Relaxed structures: GaAs0.125Sb0.875/GaAs0.875Sb0.125 on GaAs0.5Sb0.5(110)

Each layer is strained to the substrate's lattice, and an alloy is one quasirandom cell.

Bulk GaAs0.125Sb0.875, strained in its (110) plane (2 As, 16 Ga and 14 Sb atoms), relaxed in r2SCAN+rVV10:
32
Lattice="8.3156 0 0 0 11.76 0 0 0 8.7184" pbc="T T T"
Ga 4.143 0.053 1.092
Sb 2.061 4.347 1.098
Sb 6.255 4.362 1.107
Ga 0.008 5.903 1.088
Ga 4.149 5.872 1.1
Sb 2.06 10.298 1.109
Sb 6.254 10.299 1.109
Ga 0.016 0.13 1.199
As 0.023 1.487 3.292
Sb 4.15 1.476 3.287
Ga 6.336 2.888 3.277
Sb 0.016 7.301 3.285
Sb 4.14 7.293 3.283
Ga 2.081 8.842 3.269
Ga 6.233 8.816 3.283
Ga 1.996 2.959 3.364
Ga 0 0.101 5.346
Ga 4.161 0.024 5.448
As 2.057 4.365 5.429
Sb 6.248 4.367 5.437
Ga 0.091 5.82 5.448
Ga 4.056 5.797 5.435
Sb 2.062 10.294 5.431
Sb 6.257 10.289 5.432
Ga 2.066 3.037 7.521
Sb 0.017 1.458 7.614
Sb 4.138 1.478 7.611
Ga 6.245 2.961 7.628
Sb 0.018 7.302 7.611
Sb 4.139 7.306 7.613
Ga 6.252 8.842 7.617
Ga 2.062 8.873 7.631

Bulk GaAs0.875Sb0.125, strained in its (110) plane (14 As, 16 Ga and 2 Sb atoms), relaxed in r2SCAN+rVV10:
32
Lattice="8.3156 0 0 0 11.76 0 0 0 7.9651" pbc="T T T"
As 6.253 4.446 1.009
As 2.063 4.454 1.012
Ga 4.143 5.849 0.997
Ga 0.014 5.864 1.013
As 2.069 10.28 1.013
As 6.251 10.265 1.013
Ga 0.004 11.745 1.004
Ga 4.161 11.667 1.073
Ga 6.249 8.707 2.911
As 0.017 1.51 2.972
As 4.142 1.499 2.965
Ga 2.078 2.946 2.967
Ga 6.24 2.932 2.987
As 0.012 7.342 2.971
As 4.144 7.337 2.974
Ga 2.061 8.784 2.982
Ga 4.056 11.741 4.888
Ga 0.084 0.068 4.977
As 2.063 4.447 4.96
As 6.257 4.45 4.963
Ga 0.003 5.888 4.961
Ga 4.158 5.864 4.979
As 2.054 10.282 4.963
Sb 6.246 10.291 4.969
As 0.022 1.516 6.989
Sb 4.145 1.515 6.98
Ga 1.996 3.027 6.985
Ga 6.329 3.001 6.967
As 0.014 7.337 6.986
As 4.143 7.337 6.985
Ga 2.078 8.806 6.977
Ga 6.237 8.722 7.052

A superlattice of the two layers (32 As, 64 Ga and 32 Sb atoms), relaxed in r2SCAN:
128
Lattice="8.3156 0 0 0 11.76 0 0 0 33.3671" pbc="T T T"
Ga 4.147 5.921 1.027
Ga 0.011 6.01 1.028
Ga 4.156 0.025 1.147
Ga 0.01 0.191 1.137
Sb 6.28 4.415 1.072
Sb 2.041 10.3 1.087
Sb 2.037 4.413 1.154
Sb 6.278 10.288 1.175
As 0.021 1.521 3.267
Sb 4.15 1.51 3.303
Ga 6.338 2.939 3.261
Sb 0.017 7.332 3.287
Sb 4.139 7.321 3.253
Ga 2.076 8.883 3.278
Ga 1.993 3.003 3.395
Ga 6.238 8.843 3.355
Ga -0.001 0.141 5.335
Sb 6.248 4.395 5.443
Ga 0.095 5.846 5.448
Ga 4.056 5.83 5.422
Sb 2.066 10.335 5.443
Ga 4.163 0.072 5.473
As 2.061 4.392 5.462
Sb 6.254 10.332 5.479
Sb 0.017 1.488 7.614
Sb 4.14 1.515 7.639
Ga 6.248 2.999 7.647
Ga 2.066 3.068 7.552
Sb 0.019 7.333 7.615
Sb 4.14 7.339 7.607
Ga 2.063 8.907 7.645
Ga 6.254 8.875 7.648
Ga 4.144 0.082 9.83
Sb 2.061 4.385 9.841
Ga 0.011 5.942 9.818
Ga 4.148 5.911 9.819
Ga 0.016 0.155 9.917
Sb 6.256 4.402 9.851
Sb 2.062 10.323 9.855
Sb 6.254 10.326 9.855
As 0.024 1.523 12.003
Sb 4.148 1.514 12.017
Ga 6.336 2.926 12.03
Sb 0.018 7.332 12.021
Sb 4.138 7.322 12.011
Ga 6.232 8.844 12.026
Ga 2.081 8.881 12.032
Ga 1.995 2.997 12.107
Ga 8.314 0.155 14.058
Ga 4.162 0.071 14.176
As 2.054 4.388 14.187
Sb 6.254 4.386 14.215
Ga 4.058 5.82 14.158
Ga 0.094 5.862 14.19
Sb 2.058 10.331 14.207
Sb 6.26 10.327 14.166
Sb 0.012 1.487 16.334
Ga 2.072 3.09 16.313
Sb 4.139 7.326 16.333
Sb 4.142 1.498 16.356
Sb 0.017 7.323 16.371
Ga 2.071 8.92 16.437
Ga 6.245 8.886 16.36
Ga 6.239 3.026 16.461
As 2.083 4.4 18.401
As 6.231 10.268 18.393
As 6.231 4.404 18.486
Ga 0.011 5.765 18.49
Ga 4.146 5.792 18.485
As 2.083 10.284 18.475
Ga 0.005 11.672 18.475
Ga 4.152 11.683 18.466
Ga 6.243 8.667 20.28
As 0.015 1.473 20.409
As 4.141 1.471 20.385
Ga 2.078 2.901 20.368
Ga 6.237 2.881 20.434
As 0.014 7.305 20.395
As 4.142 7.307 20.42
Ga 2.069 8.745 20.405
Ga 4.054 11.698 22.299
Ga 0.084 0.029 22.41
As 2.06 4.417 22.362
As 6.256 4.419 22.392
Ga 4.158 5.833 22.417
Ga 0 5.858 22.392
As 2.052 10.243 22.385
Sb 6.248 10.25 22.354
As 0.02 1.482 24.419
Sb 4.147 1.477 24.395
Ga 1.996 2.991 24.392
Ga 6.33 2.97 24.389
As 0.012 7.307 24.412
As 4.144 7.306 24.419
Ga 2.077 8.769 24.396
Ga 6.236 8.697 24.458
As 2.061 4.416 26.39
As 6.254 4.41 26.392
Ga 0.012 5.832 26.401
Ga 4.144 5.812 26.391
As 2.066 10.25 26.39
As 6.252 10.236 26.395
Ga 0.004 11.718 26.405
Ga 4.158 11.635 26.463
Ga 6.252 8.674 28.298
As 0.017 1.474 28.385
As 4.14 1.463 28.365
Ga 2.077 2.914 28.353
Ga 6.238 2.893 28.363
As 0.015 7.31 28.359
As 4.144 7.306 28.363
Ga 2.063 8.751 28.351
As 2.065 4.425 30.34
As 6.252 4.425 30.318
Ga 0 5.843 30.342
As 2.058 10.246 30.324
Ga 4.053 11.698 30.293
Ga 0.085 0.012 30.389
Ga 4.158 5.835 30.369
Sb 6.241 10.255 30.365
Ga 6.34 2.938 32.27
Ga 1.986 2.972 32.331
As 0.016 7.33 32.335
Ga 2.073 8.755 32.304
As 0.022 1.495 32.378
Sb 4.146 1.499 32.369
As 4.141 7.319 32.37
Ga 6.241 8.674 32.438
